Relaxed structures from a DFT study of interstitial Ti in Ti5Si3 (P63/mcm)

They can include metastable forms and reference structures, such as a clean host or a free molecule. Learned potentials proposed many of the starting structures, and made any amorphous part.

A periodic cell (Si54Ti91), relaxed in r2SCAN:
145
Lattice="0 -12.8936 0 11.1662 -6.4468 0 0 0 15.3351" pbc="T T T"
Ti 7.468 -17.181 -0.001
Ti 11.146 -15.057 -0.001
Ti 3.724 -15.019 -0.001
Ti 3.724 -10.772 -0.001
Ti 11.146 -10.734 -0.001
Ti 7.468 -8.61 -0.001
Ti 3.727 -6.449 -0.001
Si 9.712 -16.821 1.308
Si 6.017 -15.371 1.262
Ti 8.378 -14.51 1.268
Si 2.913 -12.896 1.308
Ti 5.581 -12.896 1.268
Si 10.304 -12.896 1.262
Ti 0.933 -11.283 1.293
Ti 8.378 -11.281 1.268
Si 6.016 -10.421 1.262
Si 9.712 -8.97 1.308
Si 2.287 -8.937 1.256
Si 6.595 -6.449 1.257
Ti 9.305 -6.449 1.293
Si 2.287 -3.961 1.256
Ti 0.933 -1.615 1.293
Ti 4.746 -8.22 1.444
Ti 1.679 -6.449 1.442
Ti 4.746 -4.677 1.443
Ti 3.723 -10.734 2.56
Ti 0.013 -8.592 2.56
Ti 7.434 -8.591 2.56
Ti 0.012 -4.306 2.56
Ti 7.434 -4.306 2.56
Ti 3.723 -2.164 2.56
Ti 10.237 -17.731 3.846
Si 8.904 -15.421 3.822
Ti 6.518 -14.503 3.832
Ti 1.862 -12.896 3.846
Si 4.529 -12.896 3.822
Ti 9.301 -12.896 3.832
Ti 6.518 -11.289 3.832
Si 1.457 -10.374 3.844
Si 8.904 -10.37 3.822
Ti 10.237 -8.06 3.846
Si 8.255 -6.449 3.844
Si 1.457 -2.524 3.844
Si 5.186 -8.983 3.922
Ti 2.79 -8.066 3.851
Si 0.798 -6.449 3.921
Ti 5.591 -6.449 3.851
Ti 2.79 -4.831 3.851
Si 5.186 -3.915 3.922
Ti 7.463 -17.194 5.121
Ti 11.16 -15.06 5.121
Ti 3.714 -15.03 5.121
Ti 3.714 -10.762 5.121
Ti 11.16 -10.731 5.121
Ti 7.463 -8.597 5.121
Si 9.71 -16.818 6.406
Si 5.985 -15.426 6.381
Ti 8.375 -14.506 6.383
Si 2.916 -12.896 6.407
Ti 5.586 -12.896 6.383
Si 10.367 -12.896 6.381
Ti 0.93 -11.288 6.394
Ti 8.375 -11.286 6.383
Si 5.985 -10.366 6.381
Si 2.262 -8.98 6.395
Si 9.71 -8.973 6.407
Ti 4.652 -8.057 6.402
Ti 1.867 -6.449 6.402
Si 6.647 -6.449 6.395
Ti 9.311 -6.449 6.394
Ti 4.652 -4.841 6.402
Si 2.262 -3.917 6.395
Ti 0.93 -1.61 6.394
Ti 3.724 -10.746 7.667
Ti 0.002 -8.598 7.667
Ti 7.445 -8.598 7.667
Ti 0.002 -4.3 7.667
Ti 7.445 -4.3 7.667
Ti 3.724 -2.152 7.667
Si 8.903 -15.42 8.927
Ti 6.517 -14.503 8.939
Si 4.531 -12.896 8.927
Ti 9.302 -12.896 8.939
Ti 6.517 -11.288 8.939
Si 8.903 -10.371 8.927
Si 5.185 -8.98 8.938
Ti 2.795 -8.057 8.931
Si 0.8 -6.449 8.938
Ti 5.58 -6.449 8.931
Ti 2.795 -4.841 8.931
Si 5.185 -3.917 8.938
Ti 10.238 -17.732 8.951
Ti 1.861 -12.896 8.951
Si 1.462 -10.366 8.953
Ti 10.238 -8.059 8.951
Si 8.246 -6.449 8.953
Si 1.462 -2.532 8.953
Ti 7.454 -17.178 10.212
Ti 3.733 -15.03 10.212
Ti 11.15 -15.044 10.212
Ti 3.733 -10.761 10.212
Ti 11.15 -10.748 10.212
Ti 7.454 -8.614 10.212
Si 2.261 -8.983 11.412
Si 6.649 -6.449 11.411
Si 2.261 -3.915 11.412
Si 9.71 -16.817 11.512
Si 5.99 -15.418 11.489
Ti 8.376 -14.507 11.487
Si 2.918 -12.896 11.512
Ti 5.585 -12.896 11.487
Si 10.357 -12.896 11.489
Ti 0.929 -11.289 11.502
Ti 8.376 -11.284 11.487
Si 5.99 -10.374 11.489
Si 9.71 -8.974 11.512
Ti 4.657 -8.066 11.482
Ti 1.856 -6.449 11.482
Ti 9.312 -6.449 11.502
Ti 4.657 -4.832 11.482
Ti 0.929 -1.609 11.502
Ti 3.724 -10.734 12.773
Ti 0.012 -8.591 12.773
Ti 7.434 -8.591 12.773
Ti 0.012 -4.307 12.773
Ti 7.434 -4.306 12.773
Ti 3.724 -2.164 12.773
Ti 2.701 -8.219 13.891
Ti 5.769 -6.449 13.889
Ti 2.701 -4.678 13.891
Si 8.901 -15.417 14.026
Ti 6.514 -14.509 14.04
Si 4.534 -12.896 14.026
Ti 9.308 -12.896 14.04
Ti 6.514 -11.283 14.04
Si 8.901 -10.374 14.026
Ti 10.236 -17.728 14.065
Ti 1.866 -12.896 14.065
Si 1.431 -10.42 14.072
Si 5.16 -8.936 14.077
Ti 10.236 -8.064 14.065
Si 0.851 -6.449 14.077
Si 8.31 -6.449 14.072
Si 5.16 -3.962 14.077
Si 1.431 -2.478 14.072

A periodic cell (Si54Ti91), relaxed in r2SCAN:
145
Lattice="0 -12.8936 0 11.1662 -6.4468 0 0 0 15.3351" pbc="T T T"
Ti 3.724 -15.022 0.005
Si 6.653 -6.292 0.803
Ti 4.434 -7.805 0.889
Si 9.849 -8.972 0.991
Si 2.22 -8.985 1.245
Si 9.695 -16.844 1.311
Si 5.991 -15.394 1.279
Ti 8.383 -14.507 1.254
Si 10.373 -12.906 1.302
Si 2.967 -12.835 1.298
Ti 5.617 -12.848 1.292
Ti 0.928 -11.29 1.281
Ti 8.411 -11.335 1.256
Si 6.037 -10.29 1.343
Ti 9.257 -6.478 1.269
Ti 1.832 -6.434 1.257
Ti 4.643 -4.815 1.315
Si 2.26 -3.907 1.315
Ti 0.999 -1.568 1.263
Ti 7.377 -4.4 2.52
Ti 11.156 -15.065 2.558
Ti 3.736 -15.022 2.553
Ti 11.087 -10.699 2.556
Ti 3.777 -10.636 2.591
Ti 8.046 -8.944 2.558
Ti 6.277 -7.918 2.554
Ti 10.214 -17.78 3.819
Si 8.877 -15.492 3.813
Ti 6.52 -14.499 3.83
Ti 9.302 -12.975 3.848
Si 4.547 -12.867 3.801
Ti 6.518 -11.226 3.843
Si 1.439 -10.385 3.832
Ti 2.77 -8.06 3.797
Si 0.792 -6.451 3.797
Si 8.209 -6.53 3.768
Si 1.476 -2.53 3.81
Ti 1.868 -12.9 3.857
Ti 10.301 -8.064 3.856
Ti 2.766 -4.816 3.854
Si 5.169 -3.877 3.866
Si 8.973 -10.49 4.122
Ti 5.255 -6.385 4.224
Si 5.056 -9.061 4.305
Ti 11.149 -15.054 5.107
Ti 3.714 -14.999 5.121
Ti 7.411 -4.378 5.117
Ti 0.08 -4.333 5.147
Ti 3.628 -10.849 5.17
Ti 7.427 -8.572 5.15
Si 9.691 -16.846 6.363
Si 5.994 -15.414 6.359
Ti 8.385 -14.53 6.378
Ti 5.569 -12.891 6.397
Si 10.371 -12.913 6.415
Ti 0.904 -11.318 6.399
Si 5.943 -10.353 6.361
Si 2.226 -8.999 6.399
Si 9.7 -9.027 6.38
Ti 1.894 -6.454 6.36
Ti 9.274 -6.483 6.362
Ti 4.659 -4.809 6.448
Si 2.28 -3.913 6.425
Ti 0.918 -1.633 6.391
Si 2.891 -12.923 6.474
Ti 8.339 -11.337 6.499
Si 6.621 -6.457 6.521
Ti 4.587 -8.026 6.597
Ti 7.444 -17.17 7.675
Ti 3.744 -15.054 7.682
Ti 11.149 -15.072 7.665
Ti 3.707 -10.748 7.707
Ti 7.431 -8.638 7.702
Ti 0.004 -4.31 7.69
Ti 10.224 -17.738 8.942
Si 8.903 -15.416 8.943
Ti 6.52 -14.492 8.93
Si 4.523 -12.899 8.947
Ti 10.238 -8.064 8.932
Si 0.81 -6.463 8.925
Si 8.236 -6.453 8.922
Si 1.468 -2.538 8.939
Ti 1.852 -12.905 8.975
Ti 9.31 -12.899 8.961
Ti 6.516 -11.297 8.968
Si 1.444 -10.38 8.959
Si 8.913 -10.38 8.983
Si 5.179 -8.988 9
Ti 2.783 -8.079 8.956
Ti 5.568 -6.449 8.984
Ti 2.806 -4.851 8.959
Si 5.189 -3.913 8.976
Ti 7.459 -17.181 10.214
Ti 3.719 -15.038 10.231
Ti 11.162 -15.042 10.216
Ti 3.721 -10.762 10.232
Ti 7.451 -8.599 10.223
Ti 0.024 -4.311 10.223
Si 6.652 -6.437 11.446
Si 9.711 -16.807 11.499
Si 5.989 -15.4 11.487
Ti 8.38 -14.491 11.471
Si 2.915 -12.895 11.503
Ti 5.585 -12.879 11.504
Si 10.377 -12.895 11.507
Ti 0.922 -11.293 11.517
Ti 8.381 -11.28 11.515
Si 5.984 -10.352 11.525
Si 2.262 -8.984 11.47
Si 9.723 -8.975 11.464
Ti 4.647 -8.044 11.462
Ti 1.882 -6.45 11.488
Ti 9.32 -6.441 11.479
Ti 4.667 -4.817 11.49
Si 2.28 -3.915 11.522
Ti 0.938 -1.612 11.486
Ti 7.44 -17.176 12.739
Ti 7.474 -8.562 12.745
Ti 3.739 -15.012 12.782
Ti 3.704 -10.754 12.772
Ti 0.021 -8.608 12.764
Ti 0.013 -4.294 12.757
Ti 5.522 -6.405 13.848
Si 5.181 -8.951 13.926
Ti 10.266 -8 13.949
Ti 10.227 -17.717 14.049
Si 8.915 -15.382 13.972
Ti 6.532 -14.463 14.048
Ti 2.772 -8.076 13.999
Si 0.807 -6.465 14.022
Si 5.184 -3.875 14.048
Si 1.48 -2.525 14.032
Ti 1.888 -12.89 14.068
Si 4.546 -12.863 14.083
Ti 9.318 -12.871 14.056
Ti 6.53 -11.236 14.085
Si 1.458 -10.377 14.088
Si 8.945 -10.333 14.067
Si 8.215 -6.416 14.085
Ti 2.814 -4.86 14.087
Ti 7.488 -17.055 15.275
Ti 11.124 -15.057 15.325
Ti 3.774 -10.676 15.329
Ti 7.415 -8.591 15.297
Ti 0.07 -4.348 15.3

A periodic cell (Si54Ti91), relaxed in r2SCAN:
145
Lattice="0 -12.8936 0 11.1662 -6.4468 0 0 0 15.3351" pbc="T T T"
Ti 4.75 -8.228 1.113
Ti 1.682 -6.458 1.113
Ti 4.75 -4.687 1.113
Si 9.716 -16.829 1.248
Si 2.917 -12.904 1.248
Si 9.716 -8.979 1.249
Si 6.02 -15.38 1.294
Ti 8.382 -14.519 1.288
Ti 5.585 -12.905 1.288
Si 10.308 -12.904 1.294
Ti 0.937 -11.291 1.263
Ti 8.382 -11.29 1.288
Si 6.02 -10.429 1.294
Si 2.291 -8.945 1.3
Si 6.6 -6.458 1.3
Ti 9.309 -6.458 1.263
Si 2.291 -3.97 1.3
Ti 0.937 -1.624 1.263
Ti 7.471 -17.189 2.557
Ti 11.149 -15.066 2.557
Ti 3.727 -15.028 2.557
Ti 3.727 -10.781 2.557
Ti 11.15 -10.743 2.557
Ti 7.472 -8.619 2.557
Ti 3.726 -6.457 2.558
Ti 10.239 -17.736 3.826
Ti 1.87 -12.904 3.826
Si 1.434 -10.429 3.819
Si 5.164 -8.945 3.814
Ti 10.239 -8.072 3.826
Si 0.855 -6.458 3.814
Si 8.313 -6.458 3.82
Si 5.164 -3.97 3.814
Si 1.434 -2.486 3.82
Si 8.905 -15.426 3.865
Ti 6.518 -14.517 3.851
Si 4.538 -12.904 3.865
Ti 9.312 -12.904 3.851
Ti 6.518 -11.291 3.851
Si 8.905 -10.383 3.865
Ti 2.705 -8.229 4.001
Ti 5.772 -6.458 4
Ti 2.705 -4.686 4.001
Ti 3.727 -10.743 5.118
Ti 0.016 -8.6 5.118
Ti 7.438 -8.6 5.118
Ti 0.016 -4.315 5.118
Ti 7.438 -4.315 5.118
Ti 3.727 -2.172 5.118
Si 9.713 -16.826 6.38
Si 5.993 -15.426 6.402
Ti 8.38 -14.516 6.404
Si 2.921 -12.904 6.38
Ti 5.588 -12.904 6.404
Si 10.361 -12.904 6.402
Ti 0.933 -11.297 6.389
Ti 8.38 -11.293 6.404
Si 5.993 -10.383 6.402
Si 9.713 -8.983 6.38
Ti 4.661 -8.075 6.409
Ti 1.86 -6.457 6.409
Ti 9.316 -6.457 6.389
Ti 4.661 -4.84 6.409
Ti 0.933 -1.618 6.389
Si 2.264 -8.991 6.48
Si 6.653 -6.457 6.479
Si 2.264 -3.924 6.48
Ti 7.457 -17.186 7.679
Ti 11.154 -15.052 7.679
Ti 3.737 -15.038 7.679
Ti 3.737 -10.77 7.679
Ti 11.154 -10.756 7.679
Ti 7.457 -8.622 7.679
Ti 10.242 -17.741 8.94
Ti 1.864 -12.904 8.941
Si 1.466 -10.374 8.938
Ti 10.242 -8.068 8.941
Si 8.25 -6.457 8.938
Si 1.466 -2.54 8.938
Si 8.907 -15.428 8.964
Ti 6.521 -14.512 8.952
Si 4.535 -12.904 8.964
Ti 9.306 -12.904 8.952
Ti 6.521 -11.296 8.952
Si 8.907 -10.38 8.964
Si 5.189 -8.989 8.953
Ti 2.799 -8.065 8.96
Si 0.804 -6.457 8.953
Ti 5.584 -6.457 8.96
Ti 2.799 -4.849 8.96
Si 5.189 -3.926 8.953
Ti 3.727 -10.755 10.225
Ti 0.006 -8.606 10.224
Ti 7.449 -8.606 10.225
Ti 0.006 -4.309 10.225
Ti 7.449 -4.309 10.224
Ti 3.727 -2.16 10.225
Si 9.714 -16.827 11.485
Si 5.989 -15.434 11.51
Ti 8.379 -14.514 11.508
Si 2.92 -12.904 11.485
Ti 5.59 -12.904 11.509
Si 10.37 -12.904 11.51
Ti 0.933 -11.297 11.497
Ti 8.379 -11.294 11.508
Si 5.989 -10.374 11.511
Si 2.266 -8.989 11.496
Si 9.714 -8.982 11.485
Ti 4.656 -8.065 11.489
Ti 1.871 -6.457 11.489
Si 6.65 -6.457 11.496
Ti 9.315 -6.457 11.497
Ti 4.656 -4.849 11.489
Si 2.266 -3.926 11.496
Ti 0.933 -1.618 11.497
Ti 7.467 -17.203 12.77
Ti 11.163 -15.069 12.77
Ti 3.718 -15.038 12.77
Ti 3.718 -10.77 12.77
Ti 11.163 -10.74 12.77
Ti 7.467 -8.605 12.77
Ti 10.241 -17.739 14.045
Ti 1.866 -12.904 14.045
Si 1.461 -10.383 14.047
Si 5.19 -8.991 13.97
Ti 2.793 -8.075 14.04
Ti 10.241 -8.069 14.045
Si 0.801 -6.458 13.969
Ti 5.595 -6.458 14.04
Si 8.26 -6.457 14.047
Ti 2.793 -4.84 14.04
Si 5.19 -3.924 13.97
Si 1.461 -2.533 14.047
Si 8.908 -15.43 14.069
Ti 6.522 -14.511 14.059
Si 4.533 -12.904 14.069
Ti 9.305 -12.904 14.06
Ti 6.522 -11.297 14.06
Si 8.908 -10.379 14.069
Ti 3.727 -10.743 15.331
Ti 0.016 -8.6 15.331
Ti 7.438 -8.6 15.331
Ti 0.016 -4.315 15.331
Ti 7.438 -4.315 15.331
Ti 3.727 -2.173 15.331

A periodic cell (Si54Ti91), relaxed in r2SCAN:
145
Lattice="0 -12.8936 0 11.1662 -6.4468 0 0 0 15.3351" pbc="T T T"
Si 2.261 -8.979 1.182
Si 6.65 -6.445 1.183
Si 2.261 -3.911 1.183
Si 9.71 -16.813 1.282
Si 5.99 -15.414 1.26
Ti 8.377 -14.503 1.258
Si 2.919 -12.892 1.282
Ti 5.585 -12.892 1.258
Si 10.358 -12.892 1.26
Ti 0.93 -11.285 1.273
Ti 8.377 -11.28 1.258
Si 5.99 -10.37 1.261
Si 9.71 -8.97 1.282
Ti 4.658 -8.063 1.253
Ti 1.857 -6.445 1.253
Ti 9.313 -6.445 1.273
Ti 4.658 -4.828 1.253
Ti 0.93 -1.605 1.273
Ti 3.724 -10.73 2.544
Ti 0.013 -8.588 2.544
Ti 7.435 -8.588 2.544
Ti 0.013 -4.303 2.544
Ti 7.435 -4.303 2.544
Ti 3.724 -2.16 2.544
Ti 2.702 -8.217 3.66
Ti 5.769 -6.446 3.662
Ti 2.701 -4.674 3.661
Ti 10.236 -17.724 3.836
Si 8.902 -15.414 3.797
Ti 6.515 -14.505 3.811
Ti 1.867 -12.892 3.836
Si 4.535 -12.892 3.797
Ti 9.309 -12.892 3.811
Ti 6.515 -11.279 3.811
Si 1.431 -10.417 3.843
Si 8.902 -10.37 3.797
Si 5.16 -8.933 3.848
Ti 10.236 -8.06 3.836
Si 0.852 -6.445 3.848
Si 8.31 -6.445 3.843
Si 5.16 -3.958 3.848
Si 1.431 -2.474 3.843
Ti 7.468 -17.177 5.105
Ti 11.146 -15.054 5.105
Ti 3.724 -15.016 5.105
Ti 3.724 -10.768 5.105
Ti 11.146 -10.73 5.105
Ti 7.468 -8.607 5.105
Ti 3.723 -6.446 5.104
Si 9.712 -16.817 6.414
Si 6.017 -15.368 6.368
Ti 8.378 -14.507 6.374
Si 2.914 -12.892 6.414
Ti 5.582 -12.892 6.374
Si 10.304 -12.892 6.368
Ti 0.933 -11.279 6.399
Ti 8.379 -11.277 6.374
Si 6.017 -10.417 6.368
Si 9.713 -8.967 6.414
Si 2.288 -8.932 6.362
Si 6.597 -6.445 6.363
Ti 9.306 -6.445 6.399
Si 2.288 -3.957 6.363
Ti 0.933 -1.611 6.399
Ti 4.747 -8.216 6.549
Ti 1.679 -6.445 6.55
Ti 4.746 -4.675 6.548
Ti 3.724 -10.73 7.666
Ti 0.013 -8.588 7.666
Ti 7.435 -8.587 7.666
Ti 0.013 -4.303 7.666
Ti 7.435 -4.303 7.666
Ti 3.724 -2.16 7.666
Si 8.904 -15.417 8.928
Ti 6.519 -14.499 8.938
Si 4.53 -12.892 8.928
Ti 9.302 -12.892 8.938
Ti 6.519 -11.285 8.938
Si 1.458 -10.37 8.95
Si 8.904 -10.366 8.928
Si 8.256 -6.445 8.95
Si 1.458 -2.52 8.95
Ti 10.238 -17.727 8.952
Ti 1.863 -12.892 8.952
Si 5.187 -8.979 9.028
Ti 2.791 -8.062 8.957
Ti 10.238 -8.056 8.952
Si 0.798 -6.445 9.028
Ti 5.592 -6.445 8.957
Ti 2.79 -4.827 8.957
Si 5.187 -3.911 9.027
Ti 7.464 -17.19 10.227
Ti 11.16 -15.056 10.227
Ti 3.715 -15.026 10.227
Ti 3.715 -10.758 10.227
Ti 11.16 -10.727 10.227
Ti 7.464 -8.593 10.227
Si 9.711 -16.814 11.513
Si 5.986 -15.421 11.487
Ti 8.376 -14.502 11.489
Si 2.917 -12.892 11.512
Ti 5.587 -12.892 11.489
Si 10.368 -12.892 11.487
Ti 0.93 -11.284 11.5
Ti 8.376 -11.282 11.489
Si 5.986 -10.362 11.487
Si 2.263 -8.977 11.501
Si 9.711 -8.969 11.512
Ti 4.653 -8.053 11.508
Ti 1.868 -6.445 11.508
Si 6.647 -6.445 11.501
Ti 9.312 -6.445 11.5
Ti 4.653 -4.837 11.508
Si 2.263 -3.914 11.501
Ti 0.93 -1.606 11.5
Ti 7.446 -17.19 12.773
Ti 3.724 -15.041 12.773
Ti 3.724 -10.742 12.773
Ti 0.003 -8.594 12.773
Ti 7.446 -8.594 12.773
Ti 0.003 -4.296 12.773
Si 8.904 -15.416 14.033
Ti 6.518 -14.5 14.045
Si 4.532 -12.892 14.033
Ti 9.303 -12.892 14.045
Ti 6.518 -11.284 14.045
Si 8.904 -10.368 14.033
Si 5.186 -8.977 14.044
Ti 2.796 -8.053 14.037
Si 0.801 -6.445 14.044
Ti 5.581 -6.445 14.037
Ti 2.796 -4.837 14.037
Si 5.186 -3.914 14.044
Ti 10.239 -17.729 14.057
Ti 1.862 -12.892 14.057
Si 1.463 -10.362 14.059
Ti 10.239 -8.055 14.057
Si 8.247 -6.445 14.059
Si 1.463 -2.528 14.059
Ti 7.454 -17.174 15.318
Ti 3.734 -15.026 15.318
Ti 11.151 -15.04 15.318
Ti 3.734 -10.758 15.318
Ti 11.151 -10.744 15.318
Ti 7.454 -8.61 15.318
